Relaxed point defects in Bi2Mo3O12 (P21/c)

Each is one defect in a periodic cell, named by the atoms that it adds and removes. Nearby atoms may have rearranged, and its site needn't be the most stable one. Unless it was free, the lattice is the bulk crystal's, which may come from another functional.

One interstitial H atom (Bi16HMo24O96, charge -1), loosely relaxed in r2SCAN:
137
Lattice="4.9315 0 -10.8857 7.7091 -11.4632 -0.0321 -7.7091 -11.4632 0.0321" pbc="T T T"
O 2.452 -17.921 -10.75
O 2.532 -6.431 -10.588
O 10.536 -9.114 -10.158
O 5.547 -20.456 -10.063
Bi 3.823 -15.725 -10.053
O 1.633 -14.783 -10.113
O 9.375 -14.843 -10.099
O 5.636 -12.03 -10.08
O 2.806 -9.12 -10.109
Mo 4.228 -21.583 -10.001
O -2.013 -11.991 -10.013
Mo 4.168 -10.186 -10.01
O 5.537 -9.105 -10.029
Bi 3.797 -4.27 -9.973
O 9.763 -11.805 -9.871
H 7.674 -7.313 -9.855
Mo 7.638 -15.488 -9.761
O 2.068 -11.778 -9.85
Mo -0.066 -15.443 -9.711
O 5.276 -17.74 -9.43
O 5.868 -14.944 -9.34
O 5.89 -3.481 -9.272
O 5.32 -6.469 -9.046
O 3.576 -13.843 -8.738
Mo 1.916 -12.973 -8.657
Mo 9.611 -13 -8.688
O 3.583 -2.392 -8.708
O 0.155 -13.587 -8.574
O 7.846 -13.635 -8.641
O 7.937 -16.654 -8.538
O 0.321 -16.606 -8.494
Bi 1.443 -18.68 -8.433
O -3.474 -10.866 -8.27
O 4.197 -10.899 -8.303
Bi 1.654 -7.29 -8.152
O 3.174 -16.563 -8.071
Bi 5.66 -12.976 -8.097
Bi -2.064 -12.948 -8.042
O 3.105 -5.141 -8.028
Mo 5.416 -18.548 -7.853
O 7.05 -10.898 -7.844
O -0.72 -10.912 -7.656
O 3.996 -19.633 -7.637
O 3.71 -8.154 -7.588
O -0.684 -7.919 -7.643
O 7.186 -7.826 -7.512
Mo 5.378 -7.29 -7.504
O 9.742 -12.168 -7.157
O 2.061 -12.126 -7.124
O 9.157 -9.251 -7.122
O 1.403 -9.175 -6.94
O 5.27 -17.38 -6.616
Mo 7.434 -9.759 -6.619
Mo 3.291 -15.853 -6.377
Mo -0.325 -9.805 -6.403
Bi 3.589 -21.413 -6.277
O 1.636 -17.733 -6.274
O 1.929 -14.778 -6.286
O 4.646 -14.763 -6.273
Bi 3.508 -10.034 -6.298
O 5.102 -6.085 -6.338
Mo 3.165 -4.465 -6.295
O 5.652 -9.119 -6.247
O 1.767 -6.33 -6.215
O 4.546 -3.431 -6.179
O 1.841 -3.337 -6.245
O -2.884 -12.206 -5.661
O 4.896 -12.137 -5.7
O -1.946 -9.325 -5.748
O 7.762 -10.807 -5.229
O 0.22 -10.874 -5.106
O 3.046 -19.614 -4.761
O 0.307 -19.614 -4.689
Mo 1.674 -18.534 -4.661
O 3.273 -16.659 -4.711
O -0.784 -13.858 -4.652
O 6.962 -13.852 -4.705
Bi 1.4 -12.969 -4.564
O 3.085 -5.175 -4.566
Bi 1.4 -1.501 -4.569
O 3.031 -8.168 -4.519
O 0.326 -8.134 -4.547
Mo 1.699 -7.052 -4.455
O -0.409 -16.898 -4.408
O -0.249 -5.463 -4.407
Mo 5.234 -13.195 -4.319
Mo -2.489 -13.196 -4.248
O 3.48 -13.731 -3.868
O 2.893 -10.831 -3.867
O -4.256 -13.729 -3.771
O -4.79 -10.781 -3.758
O 5.43 -15.093 -3.298
O 1.152 -14.863 -3.286
Mo -0.503 -4.23 -3.257
Mo -0.522 -15.704 -3.214
O 1.157 -3.34 -3.242
O -2.276 -15.052 -3.137
O 5.606 -12.067 -3.085
O -2.12 -12.023 -3.065
O 1.794 -17.791 -2.943
Bi 7.034 -10 -2.859
Bi -0.689 -9.884 -2.777
O 1.787 -6.38 -2.762
Bi 3.261 -15.76 -2.725
O 0.778 -12.102 -2.569
Bi 3.224 -4.22 -2.624
O 0.748 -0.627 -2.579
O 4.864 -9.326 -2.455
O 4.715 -6.289 -2.545
Mo 3.082 -9.976 -2.325
O -2.913 -9.317 -2.266
O -3.043 -6.303 -2.344
O 1.397 -20.549 -2.213
Mo -4.656 -9.958 -2.208
O 1.387 -9.202 -2.092
O -0.89 -19.454 -1.655
O -0.375 -16.559 -1.687
O -0.445 -4.996 -1.71
O -0.951 -8 -1.528
Mo 5.058 -7.459 -1.346
O 3.072 -11.182 -1.15
Mo -2.681 -7.456 -1.118
O -4.831 -11.164 -1.028
O 3.362 -8.203 -1.031
Bi 1.177 -18.662 -0.942
O -0.599 -13.921 -0.871
Mo 0.743 -12.817 -0.881
Mo 0.769 -1.309 -0.852
O -0.724 -10.934 -0.823
O 7.055 -10.899 -0.842
O -4.413 -8.135 -0.765
O -0.582 -2.383 -0.771
O -5.577 -13.845 -0.674
O 2.132 -13.842 -0.73
Bi 1.357 -7.321 -0.572
O 2.427 -16.507 -0.292
O 2.376 -5.048 -0.227

One interstitial H atom (Bi16HMo24O96, atomic moments summing to 0.9 μB), loosely relaxed in r2SCAN:
137
Lattice="4.9315 0 -10.8857 7.7091 -11.4632 -0.0321 -7.7091 -11.4632 0.0321" pbc="T T T"
O 8.137 -7.842 -10.812
O 2.525 -6.45 -10.626
O 2.756 -17.87 -10.428
H 7.987 -8.736 -10.433
O 1.668 -14.862 -10.172
O 2.833 -9.148 -10.158
O 10.482 -9.121 -10.238
O 9.414 -14.808 -10.115
O 5.584 -12.076 -10.086
O 5.543 -9.068 -10.074
Mo 4.174 -21.631 -10.013
O 5.486 -20.509 -10.032
Bi 3.811 -15.858 -10.042
O -2.15 -12.015 -10.018
Mo 4.208 -10.189 -10.031
Bi 3.837 -4.257 -9.972
O 2.206 -11.812 -9.901
O 9.876 -11.78 -9.925
Mo -0.036 -15.456 -9.735
Mo 7.68 -15.483 -9.743
O 5.928 -14.98 -9.298
O 5.313 -6.421 -9.291
O 5.908 -3.456 -9.275
O 5.376 -17.848 -9.214
O 3.575 -13.887 -8.669
O 0.2 -13.604 -8.65
O 7.876 -13.593 -8.702
Mo 1.971 -12.97 -8.677
Mo 9.651 -12.984 -8.743
O 3.612 -2.391 -8.687
O 0.323 -16.628 -8.532
O 8.058 -16.624 -8.518
Bi 1.741 -18.6 -8.321
O 4.258 -10.866 -8.308
O -3.517 -10.833 -8.262
Bi 1.721 -7.218 -8.207
Bi -2.013 -12.984 -8.061
Bi 5.683 -13.016 -8.117
O 3.178 -16.62 -8.014
O 3.185 -5.138 -8
O -0.621 -10.89 -7.861
O 7.089 -10.926 -7.852
O 7.216 -7.916 -7.817
Mo 5.483 -18.705 -7.682
O -0.461 -7.871 -7.713
Mo 5.485 -7.269 -7.733
O 3.796 -19.546 -7.634
O 3.808 -8.109 -7.633
O 9.74 -12.169 -7.204
O 2.064 -12.093 -7.165
O 9.193 -9.225 -7.071
O 1.495 -9.209 -7.021
Mo -0.272 -9.752 -6.63
Mo 7.451 -9.763 -6.645
O 5.387 -6.066 -6.551
O 5.337 -17.513 -6.493
Bi 3.548 -21.38 -6.328
Mo 3.243 -15.866 -6.313
O 1.9 -14.767 -6.277
Bi 3.592 -9.99 -6.347
O -1.987 -9.063 -6.252
O 5.737 -9.072 -6.267
Mo 3.231 -4.439 -6.278
O 1.688 -17.712 -6.239
O 4.629 -14.833 -6.218
O 1.783 -6.306 -6.214
O 4.603 -3.39 -6.177
O 1.884 -3.349 -6.195
O -2.86 -12.174 -5.654
O 4.888 -12.156 -5.704
O 0.013 -10.785 -5.229
O 7.761 -10.772 -5.219
O 0.314 -19.564 -4.66
O 3.047 -19.598 -4.668
Mo 1.691 -18.508 -4.588
O 3.218 -16.634 -4.634
O -0.825 -13.86 -4.621
O 6.906 -13.826 -4.626
Bi 1.364 -12.966 -4.603
O 3.08 -8.218 -4.57
O 0.351 -8.1 -4.628
O 3.248 -5.215 -4.583
Bi 1.358 -1.505 -4.566
Mo 1.756 -7.093 -4.521
O -0.457 -16.869 -4.34
Mo 5.193 -13.151 -4.28
O -0.479 -5.378 -4.338
Mo -2.514 -13.168 -4.247
O 3.432 -13.731 -3.878
O 2.87 -10.939 -3.945
O -4.275 -13.712 -3.79
O -4.818 -10.775 -3.704
O 1.127 -14.829 -3.285
O 1.127 -3.357 -3.251
Mo -0.551 -15.675 -3.149
O -2.302 -15.051 -3.075
O 5.41 -15.003 -3.094
O -2.135 -11.979 -3.061
O 5.502 -11.969 -3.075
Mo -0.561 -4.202 -3.135
O 1.752 -17.784 -2.877
Bi -0.772 -9.95 -2.81
Bi 7.019 -9.893 -2.841
O 1.74 -6.334 -2.847
Bi 3.202 -15.684 -2.65
O 0.743 -12.061 -2.646
O 8.415 -12.046 -2.646
Bi 3.197 -4.222 -2.621
Mo 2.957 -10.131 -2.373
O -3.068 -6.29 -2.363
O -2.908 -9.328 -2.256
O 1.33 -20.542 -2.204
Mo -4.694 -9.936 -2.178
O 1.504 -9.069 -2.154
O 4.544 -9.268 -2.124
O 4.392 -6.383 -2.094
O -0.948 -19.441 -1.581
O -0.375 -16.553 -1.624
O -0.945 -7.984 -1.588
O -0.387 -5.08 -1.612
Mo -2.722 -7.456 -1.158
O 2.796 -11.262 -1.104
O -0.571 -13.892 -0.962
O -4.889 -11.122 -0.986
Mo 5.006 -7.532 -1.001
Bi 1.078 -18.64 -0.898
Mo 0.76 -12.794 -0.93
O -0.637 -10.916 -0.871
O 7.05 -10.894 -0.886
O -0.591 -2.421 -0.875
Mo 0.717 -1.286 -0.892
O 2.125 -13.861 -0.781
O -4.444 -8.13 -0.819
Bi 1.048 -7.112 -0.787
O -5.6 -13.771 -0.706
O 2.454 -16.521 -0.263
O 2.298 -5.004 -0.271

One interstitial Li atom (Bi16LiMo24O96, charge +1), loosely relaxed in r2SCAN:
137
Lattice="4.9315 0 -10.8857 7.7091 -11.4632 -0.0321 -7.7091 -11.4632 0.0321" pbc="T T T"
O 2.536 -17.882 -10.663
O 2.556 -6.427 -10.617
O 10.577 -9.096 -10.165
O 1.604 -14.83 -10.09
O 9.367 -14.824 -10.129
O 5.644 -11.991 -10.052
O 2.822 -9.144 -10.133
Mo 4.213 -21.632 -9.996
O 5.611 -20.593 -10.038
Bi 3.79 -15.662 -10.032
O -1.909 -12.033 -10.001
Mo 4.245 -10.129 -9.992
O 5.563 -9.006 -10.002
Bi 3.81 -4.27 -10.024
O 9.818 -11.776 -9.917
Li -0.159 -10.93 -9.857
Mo -0.057 -15.542 -9.682
Mo 7.639 -15.474 -9.743
O 1.661 -11.792 -9.668
O 5.869 -14.947 -9.29
O 5.893 -3.497 -9.288
O 5.346 -17.913 -9.18
O 5.346 -6.385 -9.172
O 3.544 -13.773 -8.763
O 7.849 -13.589 -8.681
Mo 9.619 -12.981 -8.742
O 3.59 -2.394 -8.743
O 0.318 -16.697 -8.477
O 8.009 -16.618 -8.525
Mo 1.85 -13.011 -8.491
O 0.174 -13.76 -8.35
O -3.482 -10.903 -8.268
O 4.172 -10.884 -8.308
Bi 1.711 -18.742 -8.241
Bi 1.728 -7.21 -8.227
O 3.188 -16.556 -8.071
Bi 5.664 -12.974 -8.096
Bi -2.101 -13.074 -8.011
O 3.151 -5.131 -8.046
O -0.557 -10.841 -7.912
O 7.05 -10.906 -7.799
O 7.239 -7.86 -7.675
Mo 5.47 -7.237 -7.651
O 3.806 -19.629 -7.64
Mo 5.461 -18.729 -7.644
O 3.811 -8.123 -7.634
O -0.459 -7.842 -7.632
O 9.756 -12.162 -7.206
O 9.204 -9.241 -7.087
O 2.069 -12.134 -6.992
O 1.509 -9.202 -7.03
Mo -0.249 -9.738 -6.61
Mo 7.436 -9.745 -6.6
O 5.21 -17.532 -6.464
O 5.249 -6.049 -6.459
Bi 3.569 -21.462 -6.337
O 1.862 -17.779 -6.291
Mo 3.252 -15.904 -6.338
O 1.93 -14.778 -6.3
Bi 3.584 -9.967 -6.307
O 1.789 -6.287 -6.257
Mo 3.24 -4.431 -6.325
O 4.62 -3.371 -6.274
O 1.901 -3.329 -6.251
O 4.626 -14.85 -6.22
O -1.983 -9.111 -6.24
O 5.723 -9.075 -6.211
O 4.893 -12.157 -5.689
O -2.836 -12.165 -5.639
O 0.047 -10.8 -5.242
O 7.791 -10.759 -5.197
O 0.379 -19.526 -4.717
O 6.948 -13.865 -4.698
O 0.346 -8.122 -4.694
O 3.084 -19.645 -4.598
Mo 1.77 -18.509 -4.568
O 3.153 -16.635 -4.61
O -0.773 -13.839 -4.63
O 3.062 -8.16 -4.621
Mo 1.716 -7.064 -4.566
O 3.205 -5.169 -4.62
Bi 1.379 -1.525 -4.575
Bi 1.392 -12.945 -4.542
O -0.314 -16.861 -4.43
O -0.321 -5.453 -4.444
Mo 5.231 -13.195 -4.303
Mo -2.482 -13.179 -4.234
O -4.251 -13.73 -3.809
O 3.468 -13.715 -3.845
O -4.814 -10.833 -3.671
O 2.876 -10.802 -3.747
Mo -0.513 -4.247 -3.267
O 1.156 -3.374 -3.291
Mo -0.505 -15.684 -3.228
O -2.276 -15.063 -3.17
O 5.432 -15.086 -3.248
O 1.157 -14.81 -3.25
O 5.603 -12.052 -3.08
O -2.138 -12.027 -3.017
O 1.77 -6.354 -2.859
O 1.788 -17.812 -2.842
Bi 6.956 -9.98 -2.806
Bi -0.738 -9.945 -2.784
Bi 3.241 -15.679 -2.658
Bi 3.248 -4.22 -2.656
O 0.713 -12.06 -2.587
O 0.735 -0.648 -2.584
O 4.633 -6.312 -2.424
O 4.78 -9.356 -2.261
O -3.094 -6.309 -2.342
O 1.36 -20.523 -2.211
Mo 3.004 -9.957 -2.215
Mo -4.709 -9.936 -2.192
O -2.958 -9.319 -2.236
O 1.339 -9.081 -2.182
O -0.379 -16.538 -1.701
O -0.394 -5.065 -1.725
O -0.956 -19.463 -1.602
O -0.973 -7.997 -1.586
Mo 4.988 -7.452 -1.2
Mo -2.731 -7.456 -1.127
O 2.807 -11.144 -1.023
Bi 1.106 -18.643 -0.893
Mo 0.759 -12.76 -0.871
O -4.924 -11.074 -0.914
Bi 1.125 -7.207 -0.887
Mo 0.776 -1.341 -0.875
O -5.559 -13.854 -0.752
O -0.587 -13.855 -0.823
O 7.057 -10.952 -0.83
O -0.677 -10.892 -0.81
O 3.267 -8.116 -0.813
O -0.577 -2.415 -0.776
O 2.125 -13.817 -0.738
O -4.447 -8.108 -0.713
O 2.371 -16.511 -0.25
O 2.375 -5.094 -0.231

One interstitial Li atom (Bi16LiMo24O96, charge -1), loosely relaxed in r2SCAN:
137
Lattice="4.9315 0 -10.8857 7.7091 -11.4632 -0.0321 -7.7091 -11.4632 0.0321" pbc="T T T"
O 2.601 -18.006 -10.575
O 2.553 -6.413 -10.632
O 2.827 -9.119 -10.151
O 1.693 -14.816 -10.106
O 9.413 -14.821 -10.14
O 10.515 -9.24 -10.145
Mo 4.181 -21.782 -10.022
O 5.437 -20.574 -10.049
Bi 3.834 -15.731 -10.007
O -2.149 -12.083 -10.029
O 5.593 -12.03 -10.045
O 9.94 -11.842 -9.959
Mo 4.204 -10.163 -9.998
O 5.538 -9.057 -10.039
Bi 3.824 -4.279 -10.015
O 2.168 -11.787 -9.88
Mo 7.671 -15.469 -9.751
Li 3.963 -19.168 -9.732
Mo -0.041 -15.457 -9.723
O 5.9 -14.962 -9.298
O 5.908 -3.478 -9.31
O 5.359 -17.953 -9.132
O 5.326 -6.392 -9.136
O 3.607 -13.857 -8.693
O 7.881 -13.59 -8.707
Mo 1.949 -12.974 -8.685
Mo 9.666 -13.006 -8.74
O 3.608 -2.422 -8.673
O 0.176 -13.576 -8.646
O 0.304 -16.59 -8.469
O 8.043 -16.63 -8.541
O 4.232 -10.854 -8.271
Bi 1.548 -18.646 -8.193
O -3.465 -10.928 -8.229
Bi 1.675 -7.239 -8.244
Bi 5.685 -12.989 -8.088
O 3.157 -5.112 -8.063
O 3.161 -16.557 -8.038
Bi -2.022 -12.994 -8.039
O -0.672 -10.863 -7.818
O 7.042 -10.886 -7.812
O 3.753 -19.558 -7.709
O 3.78 -8.144 -7.634
O -0.451 -7.819 -7.575
O 7.172 -7.841 -7.628
Mo 5.391 -7.232 -7.603
Mo 5.448 -18.707 -7.48
O 2.059 -12.122 -7.152
O 9.739 -12.129 -7.222
O 1.491 -9.244 -7.053
O 9.16 -9.188 -7.054
Mo -0.271 -9.714 -6.612
Mo 7.408 -9.74 -6.592
Bi 3.541 -21.43 -6.366
O 5.176 -17.455 -6.365
O 5.138 -6.043 -6.407
O 1.748 -17.712 -6.263
Mo 3.21 -15.858 -6.322
O 1.87 -14.755 -6.288
Bi 3.563 -10.023 -6.3
O 1.827 -6.294 -6.289
Mo 3.209 -4.433 -6.331
O 1.876 -3.32 -6.3
O 4.584 -14.803 -6.178
O 5.688 -9.087 -6.171
O -2.045 -9.022 -6.233
O 4.586 -3.383 -6.184
O -2.851 -12.14 -5.661
O 4.856 -12.126 -5.712
O 0.026 -10.756 -5.196
O 7.782 -10.781 -5.203
O 0.342 -19.528 -4.669
O -0.776 -13.835 -4.664
O 6.938 -13.835 -4.719
O 0.356 -8.069 -4.711
O 3.057 -19.563 -4.64
Mo 1.716 -18.473 -4.55
O 3.106 -16.598 -4.602
Bi 1.357 -12.922 -4.58
O 3.068 -8.127 -4.596
Mo 1.734 -7.023 -4.558
O 3.103 -5.148 -4.596
Bi 1.365 -1.482 -4.611
O -0.3 -5.403 -4.452
O -0.305 -16.865 -4.414
Mo -2.502 -13.174 -4.265
Mo 5.213 -13.172 -4.316
O -4.27 -13.7 -3.817
O 3.442 -13.678 -3.847
O -4.814 -10.778 -3.723
O 2.894 -10.757 -3.727
O 5.418 -15.057 -3.262
O 1.143 -14.782 -3.258
Mo -0.518 -4.212 -3.26
O 1.14 -3.334 -3.27
Mo -0.516 -15.661 -3.232
O -2.29 -15.051 -3.192
O 5.596 -12.018 -3.109
O -2.133 -12.026 -3.045
O 1.785 -17.788 -2.821
Bi -0.75 -9.958 -2.804
Bi 6.983 -9.919 -2.834
O 1.759 -6.346 -2.828
O 8.461 -12.1 -2.668
Bi 3.234 -15.635 -2.649
O 0.709 -12.063 -2.614
Bi 3.218 -4.182 -2.647
O -3.107 -6.3 -2.355
O 4.635 -6.247 -2.386
O 1.363 -20.525 -2.202
Mo -4.709 -9.963 -2.178
Mo 2.984 -9.928 -2.181
O -2.946 -9.329 -2.216
O 4.779 -9.312 -2.243
O 1.315 -9.079 -2.187
O -0.386 -16.496 -1.699
O -0.416 -5.059 -1.732
O -0.938 -19.448 -1.556
O -0.968 -7.973 -1.602
Mo 4.979 -7.472 -1.247
Mo -2.716 -7.452 -1.148
O -4.936 -11.163 -0.991
O 2.78 -11.136 -1.005
Bi 1.209 -18.627 -0.87
O -0.593 -13.866 -0.85
Mo 0.739 -12.759 -0.886
O 7.076 -10.968 -0.921
Bi 1.121 -7.208 -0.873
O -0.572 -2.44 -0.909
Mo 0.758 -1.335 -0.922
O -0.649 -10.903 -0.837
O 3.225 -8.118 -0.819
O -5.566 -13.844 -0.705
O 2.118 -13.81 -0.737
O -4.446 -8.12 -0.724
O 2.413 -16.52 -0.273
O 2.413 -5.07 -0.24

One interstitial Li atom (Bi16LiMo24O96, atomic moments summing to 0.9 μB), loosely relaxed in r2SCAN:
137
Lattice="4.9315 0 -10.8857 7.7091 -11.4632 -0.0321 -7.7091 -11.4632 0.0321" pbc="T T T"
O 2.602 -18.005 -10.579
O 2.566 -6.419 -10.636
O 2.829 -9.117 -10.154
O 1.687 -14.822 -10.104
O 9.406 -14.829 -10.143
O 5.604 -12.027 -10.05
O 10.515 -9.24 -10.146
Mo 4.179 -21.78 -10.02
O 5.433 -20.574 -10.044
Bi 3.834 -15.732 -9.999
O -2.15 -12.082 -10.029
O 9.938 -11.845 -9.964
Mo 4.205 -10.16 -10.001
O 5.536 -9.051 -10.041
Bi 3.827 -4.274 -10.006
O 2.161 -11.788 -9.886
Mo 7.669 -15.472 -9.754
Li 3.962 -19.167 -9.732
Mo -0.042 -15.46 -9.719
O 5.905 -14.958 -9.29
O 5.909 -3.476 -9.299
O 5.351 -17.945 -9.129
O 5.325 -6.386 -9.129
O 3.606 -13.856 -8.705
O 0.174 -13.571 -8.656
O 7.881 -13.585 -8.716
Mo 1.946 -12.97 -8.689
Mo 9.662 -13 -8.74
O 3.604 -2.423 -8.679
O 0.3 -16.587 -8.464
O 8.037 -16.624 -8.541
O 4.233 -10.856 -8.277
Bi 1.554 -18.644 -8.19
O -3.469 -10.929 -8.232
Bi 1.669 -7.239 -8.239
Bi 5.686 -12.986 -8.096
O 3.157 -5.112 -8.059
O 3.157 -16.556 -8.032
Bi -2.019 -12.993 -8.044
O -0.668 -10.861 -7.82
O 7.045 -10.884 -7.814
O 3.748 -19.558 -7.705
O 3.781 -8.146 -7.629
O -0.445 -7.813 -7.581
O 7.173 -7.833 -7.617
Mo 5.395 -7.229 -7.604
Mo 5.453 -18.695 -7.472
O 2.056 -12.12 -7.163
O 9.737 -12.126 -7.231
O 1.487 -9.241 -7.065
O 9.154 -9.187 -7.063
Mo -0.274 -9.712 -6.611
Mo 7.406 -9.743 -6.59
Bi 3.541 -21.406 -6.374
O 5.179 -17.445 -6.359
O 5.142 -6.048 -6.405
O 1.743 -17.709 -6.258
Mo 3.215 -15.857 -6.319
O 1.873 -14.753 -6.278
Bi 3.56 -10.013 -6.314
O 1.824 -6.293 -6.286
Mo 3.207 -4.43 -6.329
O 1.876 -3.315 -6.294
O 4.583 -14.798 -6.183
O 5.69 -9.095 -6.175
O -2.036 -9.027 -6.234
O 4.585 -3.383 -6.185
O -2.855 -12.146 -5.658
O 4.85 -12.13 -5.707
O 7.783 -10.775 -5.207
O 0.031 -10.748 -5.206
O 0.343 -19.53 -4.664
O -0.78 -13.832 -4.665
O 6.932 -13.826 -4.72
O 0.356 -8.071 -4.713
O 3.054 -19.57 -4.644
Mo 1.716 -18.476 -4.551
O 3.114 -16.6 -4.602
Bi 1.359 -12.937 -4.572
O 3.064 -8.137 -4.597
Mo 1.734 -7.029 -4.561
O 3.107 -5.15 -4.599
Bi 1.371 -1.489 -4.598
O -0.305 -5.4 -4.455
O -0.311 -16.866 -4.416
Mo -2.501 -13.174 -4.268
Mo 5.214 -13.168 -4.318
O -4.266 -13.702 -3.808
O 3.447 -13.68 -3.838
O -4.811 -10.782 -3.71
O 2.893 -10.764 -3.722
O 5.418 -15.059 -3.263
O 1.143 -14.785 -3.265
Mo -0.521 -4.216 -3.259
O 1.139 -3.334 -3.278
Mo -0.52 -15.668 -3.231
O -2.29 -15.058 -3.197
O 5.591 -12.02 -3.107
O -2.134 -12.03 -3.046
O 1.787 -17.789 -2.824
Bi -0.753 -9.958 -2.8
Bi 6.983 -9.91 -2.824
O 1.76 -6.348 -2.833
Bi 3.238 -15.637 -2.652
O 8.459 -12.101 -2.662
O 0.712 -12.067 -2.609
Bi 3.222 -4.189 -2.648
O -3.103 -6.303 -2.352
O 4.635 -6.247 -2.391
O 1.366 -20.523 -2.191
Mo -4.703 -9.966 -2.171
Mo 2.991 -9.93 -2.186
O -2.94 -9.338 -2.206
O 4.781 -9.316 -2.241
O 1.318 -9.079 -2.182
O -0.387 -16.505 -1.705
O -0.415 -5.067 -1.74
O -0.934 -19.451 -1.555
O -0.968 -7.976 -1.616
Mo 4.973 -7.467 -1.246
Mo -2.714 -7.452 -1.144
O -4.932 -11.162 -0.984
O 2.79 -11.132 -1.005
Bi 1.201 -18.634 -0.879
Mo 0.742 -12.765 -0.885
O 7.07 -10.969 -0.917
Bi 1.12 -7.216 -0.882
O -0.575 -2.445 -0.907
Mo 0.753 -1.338 -0.919
O -0.588 -13.874 -0.845
O -0.652 -10.903 -0.836
O 3.227 -8.113 -0.816
O -5.572 -13.842 -0.708
O 2.123 -13.812 -0.743
O -4.437 -8.114 -0.725
O 2.405 -16.511 -0.27
O 2.407 -5.061 -0.234

One interstitial F atom (Bi16FMo24O96, charge -1), loosely relaxed in r2SCAN:
137
Lattice="4.9315 0 -10.8857 7.7091 -11.4632 -0.0321 -7.7091 -11.4632 0.0321" pbc="T T T"
O 2.492 -17.934 -10.774
O 2.56 -6.405 -10.589
O 10.544 -9.146 -10.24
O 5.546 -20.485 -10.053
O 1.666 -14.786 -10.091
O 9.383 -14.816 -10.116
O 5.633 -12.001 -10.085
O 2.737 -9.099 -10.113
O 5.443 -9.091 -10.083
Mo 4.223 -21.611 -10.027
Bi 3.823 -15.709 -10.001
O -2.067 -12.009 -10.017
Mo 4.097 -10.174 -10.017
Bi 3.807 -4.256 -9.987
O 2.102 -11.765 -9.859
O 9.816 -11.797 -9.921
F 7.648 -7.575 -9.841
Mo 7.65 -15.464 -9.731
Mo -0.058 -15.447 -9.706
O 5.881 -14.932 -9.3
O 5.895 -3.473 -9.275
O 5.305 -17.817 -9.204
O 5.316 -6.416 -8.989
O 3.595 -13.827 -8.726
O 7.857 -13.584 -8.673
Mo 1.921 -12.969 -8.675
Mo 9.631 -12.976 -8.723
O 3.593 -2.379 -8.711
O 0.156 -13.568 -8.616
O 0.322 -16.568 -8.46
O 7.994 -16.606 -8.506
Bi 1.527 -18.663 -8.292
O -3.488 -10.862 -8.271
O 4.187 -10.883 -8.301
Bi 1.678 -7.255 -8.19
Bi -2.052 -12.952 -8.052
Bi 5.666 -12.934 -8.103
O 3.155 -16.535 -8.039
O 3.118 -5.096 -8.036
O -0.679 -10.882 -7.772
O 7.014 -10.826 -7.845
O 3.814 -19.622 -7.68
Mo 5.408 -18.688 -7.688
O -0.544 -7.86 -7.653
O 3.748 -8.144 -7.582
Mo 5.39 -7.231 -7.461
O 7.202 -7.719 -7.341
O 9.74 -12.128 -7.198
O 2.042 -12.136 -7.137
O 9.145 -9.209 -7.121
O 1.438 -9.199 -6.999
Mo 7.407 -9.713 -6.599
O 5.181 -17.517 -6.472
Mo -0.324 -9.742 -6.542
Bi 3.539 -21.417 -6.35
Mo 3.236 -15.876 -6.319
Bi 3.518 -10.012 -6.304
O 5.032 -6.034 -6.298
Mo 3.192 -4.434 -6.302
O 1.857 -3.313 -6.256
O 1.741 -17.716 -6.231
O 1.902 -14.766 -6.238
O 4.614 -14.824 -6.21
O 5.651 -9.103 -6.179
O 1.794 -6.312 -6.238
O 4.563 -3.381 -6.182
O -2.021 -9.1 -6.119
O -2.878 -12.157 -5.666
O 4.864 -12.157 -5.723
O 0.051 -10.788 -5.171
O 7.776 -10.781 -5.241
O 3.079 -19.599 -4.672
O -0.786 -13.829 -4.669
O 6.943 -13.845 -4.719
O 0.364 -19.573 -4.639
Mo 1.734 -18.502 -4.574
O 3.204 -16.635 -4.611
Bi 1.388 -12.938 -4.557
O 0.31 -8.093 -4.606
O 3.081 -5.142 -4.574
Bi 1.394 -1.507 -4.584
O 3.017 -8.158 -4.513
Mo 1.689 -7.03 -4.493
O -0.358 -16.872 -4.41
O -0.289 -5.426 -4.438
Mo -2.495 -13.171 -4.267
Mo 5.219 -13.191 -4.328
O 2.854 -10.799 -3.883
O -4.264 -13.708 -3.79
O 3.455 -13.701 -3.849
O -4.807 -10.785 -3.718
O 5.414 -15.064 -3.277
O 1.142 -14.805 -3.268
Mo -0.518 -4.215 -3.263
O 1.146 -3.334 -3.259
Mo -0.524 -15.675 -3.221
O -2.283 -15.027 -3.166
O -2.132 -12.015 -3.064
O 5.602 -12.042 -3.12
Bi 7.046 -9.973 -2.873
O 1.801 -17.791 -2.848
Bi -0.709 -9.897 -2.773
O 1.747 -6.342 -2.802
Bi 3.247 -15.692 -2.662
O 0.737 -12.067 -2.569
O 4.783 -6.206 -2.572
Bi 3.23 -4.196 -2.636
O 0.754 -0.638 -2.603
O 4.887 -9.33 -2.474
Mo 3.086 -9.924 -2.356
O -3.069 -6.282 -2.32
O 1.4 -20.534 -2.17
Mo -4.666 -9.961 -2.183
O -2.928 -9.306 -2.238
O 1.348 -9.186 -2.104
O -0.879 -19.43 -1.695
O -0.376 -16.51 -1.694
O -0.452 -5.009 -1.729
O -0.962 -7.985 -1.543
Mo 5.071 -7.414 -1.393
O 3.071 -11.118 -1.171
O 3.332 -8.101 -1.249
Mo -2.694 -7.439 -1.106
O -4.852 -11.161 -0.994
Bi 1.171 -18.677 -0.884
Mo 0.713 -12.794 -0.879
O 7.094 -10.909 -0.882
Mo 0.759 -1.307 -0.876
O -0.623 -13.901 -0.833
O -0.779 -10.937 -0.826
O -0.586 -2.393 -0.815
O -5.58 -13.831 -0.677
O 2.109 -13.811 -0.741
O -4.419 -8.103 -0.718
Bi 1.294 -7.329 -0.699
O 2.407 -16.496 -0.243
O 2.393 -5.039 -0.224
